Relaxed crystal structures

Sc2Hf3MoN6 (C2/m), relaxed in r2SCAN:
{"group": "C2/m", "cell": {"a": 5.484, "b": 9.49, "c": 5.49, "beta": 109.34}, "sites": [["Hf", "2a", 0, 0, 0], ["Sc", "4g", 0, 0.3373, 0], ["Hf", "4h", 0, 0.1699, 0.5], ["Mo", "2d", 0, 0.5, 0.5], ["N", "4i", 0.2363, 0, 0.7536], ["N", "8j", 0.2408, 0.1725, 0.2463]]}

ScHf3TiMoN6 (C2), relaxed in r2SCAN:
{"group": "C2", "cell": {"a": 5.44, "b": 9.452, "c": 5.429, "beta": 108.98}, "sites": [["Hf", "2a", 0, 0, 0], ["Sc", "2a", 0, 0.34, 0], ["Ti", "2a", 0, 0.6577, 0], ["Hf", "2b", 0, 0.1689, 0.5], ["Hf", "2b", 0, 0.8299, 0.5], ["Mo", "2b", 0, 0.5078, 0.5], ["N", "4c", 0.241, 0.0014, 0.7532], ["N", "4c", 0.2444, 0.173, 0.241], ["N", "4c", 0.2413, 0.8289, 0.2458]]}

ScAlHf3MoN6 (C2), relaxed in r2SCAN:
{"group": "C2", "cell": {"a": 5.34, "b": 9.367, "c": 5.471, "beta": 108.93}, "sites": [["Hf", "2a", 0, 0, 0], ["Sc", "2a", 0, 0.3377, 0], ["Al", "2a", 0, 0.6655, 0], ["Hf", "2b", 0, 0.1748, 0.5], ["Hf", "2b", 0, 0.8361, 0.5], ["Mo", "2b", 0, 0.4862, 0.5], ["N", "4c", 0.255, 0.0081, 0.7653], ["N", "4c", 0.2585, 0.1675, 0.242], ["N", "4c", 0.2266, 0.8184, 0.2288]]}

Sc7Hf12TiMo4N24 (C2), relaxed in r2SCAN:
{"group": "C2", "cell": {"a": 13.764, "b": 9.482, "c": 10.505, "beta": 128.5}, "sites": [["Hf", "2a", 0, -0.0011, 0], ["Sc", "2a", 0, 0.3404, 0], ["Ti", "2a", 0, 0.6562, 0], ["Hf", "2b", 0, 0.5, 0.5], ["Sc", "2b", 0, 0.8373, 0.5], ["Sc", "2b", 0, 0.1625, 0.5], ["Hf", "4c", 0.7498, 0.0002, 0.2496], ["Sc", "4c", 0.7485, 0.3364, 0.2502], ["Sc", "4c", 0.7497, 0.6627, 0.2504], ["Hf", "4c", 0.8752, 0.1699, 0.1253], ["Hf", "4c", 0.876, 0.8292, 0.1254], ["Mo", "4c", 0.8776, 0.5028, 0.1247], ["Hf", "4c", 0.6238, 0.168, 0.3722], ["Hf", "4c", 0.6257, 0.8301, 0.375], ["Mo", "4c", 0.625, 0.5021, 0.3756], ["N", "4c", 0.9299, 0.0002, 0.3065], ["N", "4c", 0.6803, 0, 0.5574], ["N", "4c", 0.4301, 0.0004, 0.8077], ["N", "4c", 0.181, -0.0002, 0.0572], ["N", "4c", 0.0579, 0.1719, 0.181], ["N", "4c", 0.8091, 0.1728, 0.432], ["N", "4c", 0.559, 0.1726, 0.682], ["N", "4c", 0.312, 0.172, 0.9327], ["N", "4c", 0.0581, 0.8266, 0.18], ["N", "4c", 0.8092, 0.8276, 0.4327], ["N", "4c", 0.5598, 0.8289, 0.6836], ["N", "4c", 0.3085, 0.8281, 0.9322]]}

Sc7Hf12ZrMo4N24 (C2), relaxed in r2SCAN:
{"group": "C2", "cell": {"a": 13.806, "b": 9.495, "c": 10.517, "beta": 128.35}, "sites": [["Hf", "2a", 0, 0.0012, 0], ["Sc", "2a", 0, 0.3361, 0], ["Zr", "2a", 0, 0.6601, 0], ["Hf", "2b", 0, 0.5, 0.5], ["Sc", "2b", 0, 0.8369, 0.5], ["Sc", "2b", 0, 0.1623, 0.5], ["Hf", "4c", 0.7515, -0.001, 0.2516], ["Sc", "4c", 0.7504, 0.3378, 0.2514], ["Sc", "4c", 0.7501, 0.6623, 0.2499], ["Hf", "4c", 0.8753, 0.17, 0.1254], ["Hf", "4c", 0.8747, 0.831, 0.1256], ["Mo", "4c", 0.8767, 0.502, 0.1237], ["Hf", "4c", 0.6255, 0.1688, 0.3766], ["Hf", "4c", 0.6255, 0.8304, 0.3752], ["Mo", "4c", 0.6248, 0.4994, 0.3741], ["N", "4c", 0.9311, 0.0001, 0.3076], ["N", "4c", 0.6806, -0.0002, 0.5577], ["N", "4c", 0.4289, -0.002, 0.8049], ["N", "4c", 0.1811, 0, 0.057], ["N", "4c", 0.0589, 0.1715, 0.182], ["N", "4c", 0.8097, 0.1716, 0.433], ["N", "4c", 0.5589, 0.1721, 0.682], ["N", "4c", 0.3076, 0.1731, 0.9305], ["N", "4c", 0.0596, 0.8285, 0.1829], ["N", "4c", 0.8094, 0.8276, 0.4323], ["N", "4c", 0.5593, 0.829, 0.683], ["N", "4c", 0.3088, 0.8278, 0.9319]]}

Sc7Hf12TiMo4N24H (P1), no spin, relaxed in r2SCAN:
{"group": "P1", "cell": {"a": 8.361, "b": 8.374, "c": 10.545, "alpha": 120.87, "beta": 120.82, "gamma": 69.09}, "sites": [["Hf", "1a", 0.0011, 0.9989, 0], ["Sc", "1a", 0.6575, 0.3403, -0.0017], ["Ti", "1a", 0.35, 0.6557, 0.0014], ["Hf", "1a", 0.5015, 0.5017, 0.5029], ["Sc", "1a", 0.1596, 0.8358, 0.4961], ["Sc", "1a", 0.8359, 0.1598, 0.4964], ["Hf", "1a", 0.7445, 0.7452, 0.2419], ["Hf", "1a", 0.249, 0.2497, 0.7496], ["Sc", "1a", 0.4108, 0.0851, 0.2481], ["Sc", "1a", 0.9141, 0.5875, 0.7488], ["Sc", "1a", 0.0866, 0.4111, 0.2478], ["Sc", "1a", 0.5867, 0.9117, 0.7484], ["Hf", "1a", 0.7053, 0.0462, 0.1235], ["Hf", "1a", 0.9541, 0.2932, 0.8717], ["Hf", "1a", 0.0479, 0.7048, 0.1232], ["Hf", "1a", 0.2921, 0.9551, 0.872], ["Mo", "1a", 0.3713, 0.3746, 0.1136], ["Mo", "1a", 0.62, 0.6238, 0.8623], ["Hf", "1a", 0.4552, 0.7939, 0.3734], ["Hf", "1a", 0.2036, 0.5453, 0.6234], ["Hf", "1a", 0.7949, 0.456, 0.3743], ["Hf", "1a", 0.5432, 0.2025, 0.6215], ["Mo", "1a", 0.1214, 0.12, 0.3649], ["Mo", "1a", 0.8731, 0.874, 0.6182], ["N", "1a", 0.9271, 0.9273, 0.3022], ["N", "1a", 0.0679, 0.0688, 0.6889], ["N", "1a", 0.6806, 0.6804, 0.5568], ["N", "1a", 0.318, 0.3181, 0.4388], ["N", "1a", 0.421, 0.4229, 0.791], ["N", "1a", 0.5683, 0.5701, 0.207], ["N", "1a", 0.1803, 0.1801, 0.0537], ["N", "1a", 0.8192, 0.8184, 0.9407], ["N", "1a", 0.8831, 0.2317, 0.1774], ["N", "1a", 0.7699, 0.112, 0.8152], ["N", "1a", 0.6348, 0.9793, 0.4268], ["N", "1a", 0.0187, 0.3599, 0.5632], ["N", "1a", 0.3817, 0.7322, 0.6775], ["N", "1a", 0.2704, 0.6098, 0.314], ["N", "1a", 0.1392, 0.4843, 0.9293], ["N", "1a", 0.514, 0.87, 0.0635], ["N", "1a", 0.2354, 0.8782, 0.1732], ["N", "1a", 0.1151, 0.7672, 0.8181], ["N", "1a", 0.9788, 0.6347, 0.4262], ["N", "1a", 0.3604, 0.019, 0.5642], ["N", "1a", 0.7317, 0.3842, 0.6791], ["N", "1a", 0.6081, 0.2706, 0.313], ["N", "1a", 0.4811, 0.135, 0.9278], ["N", "1a", 0.8698, 0.5167, 0.0637], ["H", "1a", 0.5761, 0.5895, 0.0213]]}

MgHf4MoN6 (C2/m), relaxed in r2SCAN:
{"group": "C2/m", "cell": {"a": 5.471, "b": 9.444, "c": 5.457, "beta": 108.61}, "sites": [["Mg", "2a", 0, 0, 0], ["Hf", "4g", 0, 0.3385, 0], ["Hf", "4h", 0, 0.1631, 0.5], ["Mo", "2d", 0, 0.5, 0.5], ["N", "4i", 0.2379, 0, 0.7618], ["N", "8j", 0.2433, 0.1726, 0.2462]]}

Sc7Hf12TiMo4N24 (P1), relaxed in r2SCAN:
{"group": "P1", "cell": {"a": 8.354, "b": 8.353, "c": 10.485, "alpha": 120.76, "beta": 120.77, "gamma": 69.09}, "sites": [["Hf", "1a", 0, 0, 0], ["Sc", "1a", 0.6656, 0.3355, -0.0014], ["Hf", "1a", 0.336, 0.6611, 0.0001], ["Hf", "1a", 0.5007, 0.5006, 0.4979], ["Sc", "1a", 0.1631, 0.8366, 0.4949], ["Sc", "1a", 0.8389, 0.1623, 0.4986], ["Hf", "1a", 0.7556, 0.7499, 0.2476], ["Hf", "1a", 0.2504, 0.2474, 0.7464], ["Sc", "1a", 0.4146, 0.0892, 0.25], ["Sc", "1a", 0.9126, 0.5887, 0.75], ["Sc", "1a", 0.0891, 0.4158, 0.2472], ["Sc", "1a", 0.5893, 0.9118, 0.7485], ["Hf", "1a", 0.709, 0.0411, 0.1231], ["Hf", "1a", 0.9574, 0.3009, 0.8769], ["Ti", "1a", 0.0422, 0.707, 0.1236], ["Hf", "1a", 0.2935, 0.9576, 0.8722], ["Mo", "1a", 0.3745, 0.3791, 0.1231], ["Mo", "1a", 0.6301, 0.6257, 0.8767], ["Hf", "1a", 0.4532, 0.7952, 0.373], ["Hf", "1a", 0.2046, 0.5453, 0.6214], ["Hf", "1a", 0.794, 0.4571, 0.3733], ["Hf", "1a", 0.5458, 0.2065, 0.6243], ["Mo", "1a", 0.1275, 0.12, 0.3713], ["Mo", "1a", 0.8798, 0.8735, 0.6255], ["N", "1a", 0.9339, 0.9295, 0.3041], ["N", "1a", 0.07, 0.0698, 0.691], ["N", "1a", 0.6815, 0.6811, 0.5556], ["N", "1a", 0.3199, 0.3193, 0.4408], ["N", "1a", 0.4319, 0.4322, 0.8071], ["N", "1a", 0.5706, 0.5708, 0.1907], ["N", "1a", 0.1818, 0.1815, 0.0561], ["N", "1a", 0.8227, 0.8175, 0.9433], ["N", "1a", 0.8888, 0.2303, 0.1812], ["N", "1a", 0.7715, 0.1137, 0.8168], ["N", "1a", 0.6394, 0.9813, 0.4323], ["N", "1a", 0.0198, 0.3615, 0.5642], ["N", "1a", 0.3889, 0.7307, 0.6814], ["N", "1a", 0.2672, 0.614, 0.3131], ["N", "1a", 0.1377, 0.4854, 0.9331], ["N", "1a", 0.5182, 0.8624, 0.0662], ["N", "1a", 0.2301, 0.8845, 0.1795], ["N", "1a", 0.1157, 0.7677, 0.8183], ["N", "1a", 0.9823, 0.6371, 0.4296], ["N", "1a", 0.3645, 0.019, 0.5671], ["N", "1a", 0.7322, 0.3886, 0.681], ["N", "1a", 0.6124, 0.2688, 0.3147], ["N", "1a", 0.4823, 0.1376, 0.9313], ["N", "1a", 0.8669, 0.5225, 0.0676]]}
